Relaxed crystal structures

Y2BiAs (R-3m), relaxed in r2SCAN:
{"group": "R-3m", "cell": {"a": 4.267, "c": 21.257}, "sites": [["Bi", "3a", 0, 0, 0], ["As", "3b", 0, 0, 0.5], ["Y", "6c", 0, 0, 0.2427]]}

La2BiAs (R-3m), relaxed in r2SCAN:
{"group": "R-3m", "cell": {"a": 4.529, "c": 22.408}, "sites": [["Bi", "3a", 0, 0, 0], ["As", "3b", 0, 0, 0.5], ["La", "6c", 0, 0, 0.2438]]}

Y2BiAs (Fd-3m), relaxed in r2SCAN:
{"group": "Fd-3m", "origin": 2, "cell": {"a": 12.138}, "sites": [["Bi", "16c", 0, 0, 0], ["As", "16d", 0.5, 0.5, 0.5], ["Y", "32e", 0.2571, 0.2571, 0.2571]]}

Y2BiAs (I41/amd), relaxed in r2SCAN:
{"group": "I4_1/amd", "origin": 1, "cell": {"a": 6.103, "c": 12.104}, "sites": [["Bi", "4a", 0, 0, 0], ["As", "4b", 0, 0, 0.5], ["Y", "8e", 0, 0, 0.2614]]}
